Relaxed structures: Fm-3m PbF2(110) on P21/c As2Se3(010)

2 cells of PbF2(110) on 1 of As2Se3(010), with [1-10] along [100]; the film is strained by +3.6% and +2.6% in the plane and −3.3% along its normal. The learned potential PET-MAD placed the film on the substrate, for up to three pairs of terminations. DFT then relaxed up to 6 Å on each side of the interface, with the rest of the substrate held and the rest of the film rigid, and the same atoms of each slab alone.

The interface (20 As, 36 F, 18 Pb and 30 Se atoms), relaxed in r2SCAN+rVV10:
104
Lattice="4.3063 0 0 -0.1093 12.1222 0 0 0 56" pbc="T T F"
Se 2.314 10.37 7.385
Se 2.379 4.961 7.54
As 3.853 12.05 8.234
As 3.94 3.297 8.377
Se 0.331 7.639 8.434
Se 2.532 1.573 9.373
As 1.745 9.346 9.468
As 1.745 6.024 9.587
Se 0.171 11.004 10.292
Se 0.216 4.325 10.469
Se 4.123 7.921 12.369
Se 4.177 1.185 12.654
As 2.615 6.195 13.217
As 2.608 2.859 13.435
Se 1.805 10.65 13.481
Se 4.013 4.589 14.442
As 0.4 8.92 14.488
As 0.517 0.134 14.706
Se 1.97 7.246 15.269
Se 2.025 1.86 15.554
Se 2.172 10.262 17.36
Se 2.227 4.877 17.645
As 3.68 11.988 18.207
As 3.797 3.203 18.426
Se 0.184 7.533 18.472
Se 2.391 1.472 19.433
As 1.589 9.264 19.479
As 1.582 5.927 19.697
Se 0.02 10.938 20.26
Se 0.074 4.201 20.545
Se 4.123 7.921 22.351
Se 4.177 1.185 22.636
As 2.615 6.195 23.198
As 2.608 2.859 23.417
Se 1.805 10.65 23.463
Se 4.013 4.589 24.424
As 0.4 8.92 24.47
As 0.517 0.134 24.688
Se 1.97 7.246 25.251
Se 2.025 1.86 25.536
Se 2.33 10.32 27.451
Se 2.381 4.923 27.609
As 3.859 12.024 28.294
As 3.967 3.282 28.404
Se 0.385 7.613 28.623
Se 2.567 1.551 29.453
As 1.805 9.351 29.594
As 1.835 5.929 29.712
Se 0.194 11.007 30.371
Se 0.232 4.282 30.512
F 1.671 9.027 32.548
F 1.701 6.193 32.619
Pb 4.005 7.592 32.602
Pb 4.03 1.537 32.674
F 2.083 0.144 32.764
F 2.075 2.905 32.792
F 3.972 6.146 34.442
F 3.942 9.033 34.428
Pb 1.84 10.626 34.441
F 4.124 3.075 34.539
Pb 1.902 4.559 34.47
F 4.037 12.108 34.524
F 1.964 0.057 36.565
Pb 4.095 1.526 36.6
F 1.947 3.001 36.573
F 1.864 6.134 36.599
Pb 4 7.592 36.6
F 1.849 9.042 36.598
F 4.059 3.082 38.569
Pb 1.895 4.562 38.569
F 4.036 6.044 38.568
F 4.005 9.143 38.569
Pb 1.841 10.623 38.569
F 3.981 12.105 38.568
F 1.934 0.051 40.584
Pb 4.076 1.532 40.584
F 1.91 3.014 40.584
F 1.879 6.112 40.584
Pb 4.021 7.593 40.584
F 1.855 9.075 40.584
F 4.059 3.082 42.6
Pb 1.895 4.562 42.6
F 4.036 6.044 42.599
F 4.005 9.143 42.6
Pb 1.841 10.623 42.6
F 3.981 12.105 42.599
F 1.932 0.064 44.606
Pb 4.07 1.533 44.585
F 1.914 2.993 44.6
F 1.877 6.125 44.606
Pb 4.015 7.594 44.585
F 1.86 9.054 44.6
F 4.074 0.072 46.735
F 4.044 3.004 46.726
F 4.02 6.133 46.735
F 3.989 9.065 46.726
Pb 1.872 4.561 46.769
Pb 1.817 10.623 46.769
F 1.977 0.123 48.528
F 1.95 2.905 48.5
F 1.923 6.185 48.528
F 1.895 8.966 48.5
Pb 3.911 1.533 48.569
Pb 3.857 7.594 48.569

The strained slab of Fm-3m PbF2(110) alone (36 F and 18 Pb atoms), relaxed in r2SCAN+rVV10:
54
Lattice="4.3063 0 0 -0.1093 12.1222 0 0 0 30.24" pbc="T T F"
F 1.978 0.138 7.222
Pb 3.923 1.533 7.169
F 1.96 2.917 7.223
F 1.928 6.197 7.219
Pb 3.872 7.59 7.176
F 1.906 8.973 7.229
F 4.077 0.075 8.989
F 4.042 3.009 8.988
Pb 1.874 4.565 8.957
F 4.012 6.121 8.987
F 3.989 9.07 8.989
Pb 1.825 10.626 8.958
F 1.931 0.073 11.109
Pb 4.075 1.538 11.14
F 1.908 2.997 11.118
F 1.877 6.131 11.11
Pb 4.026 7.592 11.134
F 1.865 9.056 11.122
F 4.064 3.085 13.107
Pb 1.9 4.566 13.108
F 4.04 6.048 13.107
F 4.009 9.147 13.107
Pb 1.845 10.627 13.108
F 3.986 12.109 13.107
F 1.938 0.055 15.123
Pb 4.08 1.535 15.123
F 1.915 3.017 15.123
F 1.883 6.116 15.123
Pb 4.026 7.596 15.123
F 1.86 9.078 15.123
F 4.064 3.085 17.139
Pb 1.9 4.566 17.139
F 4.04 6.048 17.138
F 4.009 9.147 17.139
Pb 1.845 10.627 17.139
F 3.986 12.109 17.138
F 1.936 0.067 19.145
Pb 4.075 1.536 19.123
F 1.919 2.997 19.139
F 1.881 6.128 19.145
Pb 4.02 7.598 19.123
F 1.864 9.058 19.139
F 4.079 0.076 21.274
F 4.048 3.008 21.265
Pb 1.876 4.565 21.308
F 4.024 6.137 21.274
F 3.994 9.069 21.265
Pb 1.822 10.626 21.308
F 1.955 2.909 23.039
F 1.9 8.97 23.039
F 1.982 0.127 23.067
Pb 3.916 1.536 23.108
F 1.927 6.188 23.067
Pb 3.861 7.597 23.108
